Relaxed structures: R-3 ZnSnF6(01-12) on 4H SiC(11-20)

2 cells of ZnSnF6(01-12) on 1 of SiC(11-20), with [01-1-1] along [1-100]; the film is strained by +0.6% and −2.9% in the plane and +0.6% along its normal. The learned potential PET-MAD placed the film on the substrate, for up to three pairs of terminations. DFT then relaxed up to 6 Å on each side of the interface, with the rest of the substrate held and the rest of the film rigid, and the same atoms of each slab alone.

The interface (48 C, 60 F, 48 Si, 10 Sn and 10 Zn atoms), relaxed in r2SCAN+rVV10:
176
Lattice="5.3243 0 0 0 10.0628 0 0 0 50.4" pbc="T T F"
C 2.645 1.851 7.059
C 0.902 4.351 7.141
C 2.679 6.88 7.063
C 4.418 9.383 7.142
Si 2.85 0.123 7.301
Si 1.081 2.62 7.328
Si 2.468 5.153 7.304
Si 4.242 7.652 7.33
C 5.302 1.866 8.597
Si 3.545 2.509 8.55
C 3.55 4.388 8.595
Si 5.302 5.022 8.576
C 0.02 6.898 8.597
Si 1.777 7.544 8.551
C 1.769 9.423 8.594
Si 0.018 10.053 8.578
C 2.665 1.886 10.135
C 0.871 4.41 10.147
C 2.658 6.919 10.134
C 4.45 9.441 10.149
Si 0.885 2.518 10.165
Si 2.649 5.029 10.161
Si 4.438 7.549 10.166
Si 2.672 10.06 10.162
C 5.322 1.882 11.686
Si 3.547 2.513 11.679
C 3.547 4.406 11.683
Si 5.322 5.027 11.685
C 0.002 6.913 11.686
Si 1.776 7.545 11.679
C 1.777 9.437 11.683
Si 0.002 10.059 11.686
C 2.662 1.884 13.22
Si 0.887 2.515 13.22
C 0.887 4.407 13.22
Si 2.662 5.03 13.22
C 2.662 6.916 13.22
Si 4.437 7.546 13.22
C 4.437 9.438 13.22
Si 2.662 10.062 13.22
C 0 1.884 14.757
Si 3.549 2.515 14.757
C 3.549 4.407 14.757
Si 0 5.03 14.757
C 0 6.916 14.757
Si 1.775 7.546 14.757
C 1.775 9.438 14.757
Si 0 10.062 14.757
C 2.662 1.884 16.294
Si 0.887 2.515 16.294
C 0.887 4.407 16.294
Si 2.662 5.03 16.294
C 2.662 6.916 16.294
Si 4.437 7.546 16.294
C 4.437 9.438 16.294
Si 2.662 10.062 16.294
C 0 1.884 17.831
Si 3.549 2.515 17.831
C 3.549 4.407 17.831
Si 0 5.03 17.831
C 0 6.916 17.831
Si 1.775 7.546 17.831
C 1.775 9.438 17.831
Si 0 10.062 17.831
Si 2.67 -0.001 19.372
C 2.659 1.885 19.36
Si 0.883 2.515 19.377
C 0.88 4.407 19.364
Si 2.655 5.03 19.372
C 2.664 6.917 19.361
Si 4.441 7.545 19.377
C 4.444 9.437 19.364
Si 0.015 0.001 20.891
C 5.321 1.887 20.922
Si 3.541 2.514 20.89
C 3.529 4.409 20.926
Si 5.308 5.032 20.89
C 0.004 6.918 20.922
Si 1.783 7.546 20.892
C 1.795 9.441 20.926
C 2.647 1.889 22.415
C 0.847 4.401 22.426
C 2.676 6.921 22.418
C 4.476 9.431 22.429
Si 2.71 0.007 22.472
Si 0.865 2.511 22.507
Si 2.612 5.039 22.47
Si 4.458 7.542 22.508
Si 0.092 0.067 23.87
Si 3.601 2.53 23.861
Si 5.231 5.096 23.868
Si 1.721 7.56 23.866
C 5.282 1.864 24.038
C 3.51 4.396 24.019
C 0.039 6.893 24.041
C 1.812 9.426 24.02
F 2.679 2.01 25.099
F 0.708 4.404 25.11
F 2.648 7.04 25.101
F 4.616 9.449 25.121
Sn 2.75 4.667 26.103
Sn 2.575 9.699 26.105
Zn 0.156 2.151 26.196
Zn 5.159 7.171 26.205
F 4.202 3.458 26.784
F 1.13 8.475 26.767
F 3.876 0.867 26.925
F 1.419 5.884 26.9
F 1.284 0.815 27.011
F 4.003 5.861 27.041
F 1.682 3.34 27.086
F 3.647 8.38 27.1
F 5.321 2.172 28.722
F 0.073 7.21 28.717
F 1.944 0.366 29.821
F 1.948 5.394 29.831
F 4.58 4.719 29.87
F 4.585 9.743 29.878
Sn 0.285 1.302 30.389
Sn 0.288 6.332 30.39
Zn 2.953 3.823 30.488
Zn 2.953 8.857 30.484
F 3.937 2.191 30.984
F 1.256 2.958 30.965
F 3.937 7.223 30.984
F 1.256 7.99 30.965
F 0.53 0.601 32.243
F 0.53 5.633 32.243
F 3.167 4.566 32.296
F 3.167 9.597 32.296
F 2.438 2.209 33.577
F 5.083 2.975 33.555
F 2.438 7.24 33.577
F 5.083 8.007 33.555
Zn 0.741 1.325 34.123
Sn 3.404 3.842 34.123
Zn 0.741 6.356 34.123
Sn 3.404 8.873 34.123
F 4.368 0.443 34.67
F 1.724 4.707 34.689
F 4.368 5.474 34.67
F 1.724 9.738 34.689
F 3.642 3.117 35.949
F 3.642 8.148 35.949
F 0.955 2.05 36.002
F 0.955 7.082 36.002
F 2.871 0.46 37.26
F 0.226 4.724 37.282
F 2.871 5.491 37.26
F 0.226 9.756 37.282
Sn 1.192 1.326 37.828
Zn 3.853 3.841 37.829
Sn 1.192 6.357 37.828
Zn 3.853 8.872 37.829
F 4.834 2.179 38.396
F 2.167 2.945 38.387
F 4.834 7.21 38.396
F 2.167 7.977 38.387
F 1.438 0.541 39.615
F 1.438 5.572 39.615
F 4.103 4.514 39.772
F 4.103 9.545 39.772
F 0.697 2.986 41.015
F 0.697 8.018 41.015
F 3.289 2.256 41.05
F 3.289 7.287 41.05
Zn 1.639 1.308 41.434
Zn 1.639 6.339 41.434
Sn 4.33 3.859 41.641
Sn 4.33 8.891 41.641
F 0.01 0.492 42.098
F 2.656 4.818 42.15
F 0.01 5.523 42.098
F 2.656 9.85 42.15
F 4.549 3.114 43.376
F 4.549 8.146 43.376

The strained slab of R-3 ZnSnF6(01-12) alone (60 F, 10 Sn and 10 Zn atoms), relaxed in r2SCAN+rVV10:
80
Lattice="5.3243 0 0 0 10.0628 0 0 0 32" pbc="T T F"
F 2.263 4.606 6.746
F 2.263 9.637 6.746
F 4.141 2.903 7.989
F 4.141 7.934 7.989
F 1.467 2.205 8.051
F 1.467 7.237 8.051
Sn 2.471 3.869 8.478
Sn 2.471 8.9 8.478
Zn 5.16 1.4 8.736
Zn 5.16 6.432 8.736
F 3.507 0.434 9.077
F 0.783 4.738 9.099
F 3.507 5.465 9.077
F 0.783 9.769 9.099
F 2.701 3.21 10.346
F 2.701 8.242 10.346
F 0.043 2.162 10.545
F 0.043 7.193 10.545
F 1.961 0.523 11.744
F 1.961 5.555 11.744
F 4.638 4.793 11.756
F 4.638 9.824 11.756
Sn 0.288 1.375 12.333
Zn 2.943 3.88 12.261
Sn 0.288 6.406 12.333
Zn 2.943 8.911 12.261
F 3.934 2.241 12.876
F 1.253 3.007 12.857
F 3.934 7.272 12.876
F 1.253 8.039 12.857
F 0.527 0.651 14.135
F 0.527 5.682 14.135
F 3.164 4.615 14.188
F 3.164 9.647 14.188
F 5.08 3.025 15.447
F 5.08 8.056 15.447
F 2.436 2.258 15.469
F 2.436 7.289 15.469
Zn 0.739 1.374 16.015
Sn 3.401 3.891 16.015
Zn 0.739 6.406 16.015
Sn 3.401 8.922 16.015
F 4.365 0.492 16.562
F 1.721 4.756 16.581
F 4.365 5.523 16.562
F 1.721 9.788 16.581
F 3.639 3.166 17.84
F 3.639 8.198 17.84
F 0.952 2.1 17.893
F 0.952 7.131 17.893
F 2.868 0.509 19.152
F 0.223 4.774 19.174
F 2.868 5.54 19.152
F 0.223 9.805 19.174
Sn 1.189 1.375 19.72
Zn 3.85 3.89 19.72
Sn 1.189 6.407 19.72
Zn 3.85 8.921 19.72
F 4.831 2.228 20.287
F 2.164 2.995 20.279
F 4.831 7.26 20.287
F 2.164 8.026 20.279
F 1.435 0.59 21.506
F 1.435 5.622 21.506
F 4.1 4.563 21.663
F 4.1 9.595 21.663
F 3.286 2.305 22.942
F 0.694 3.036 22.907
F 3.286 7.337 22.942
F 0.694 8.067 22.907
Zn 1.635 1.357 23.326
Zn 1.635 6.388 23.326
Sn 4.327 3.909 23.533
Sn 4.327 8.94 23.533
F 0.007 0.541 23.99
F 2.653 4.868 24.042
F 0.007 5.573 23.99
F 2.653 9.899 24.042
F 4.546 3.164 25.268
F 4.546 8.195 25.268
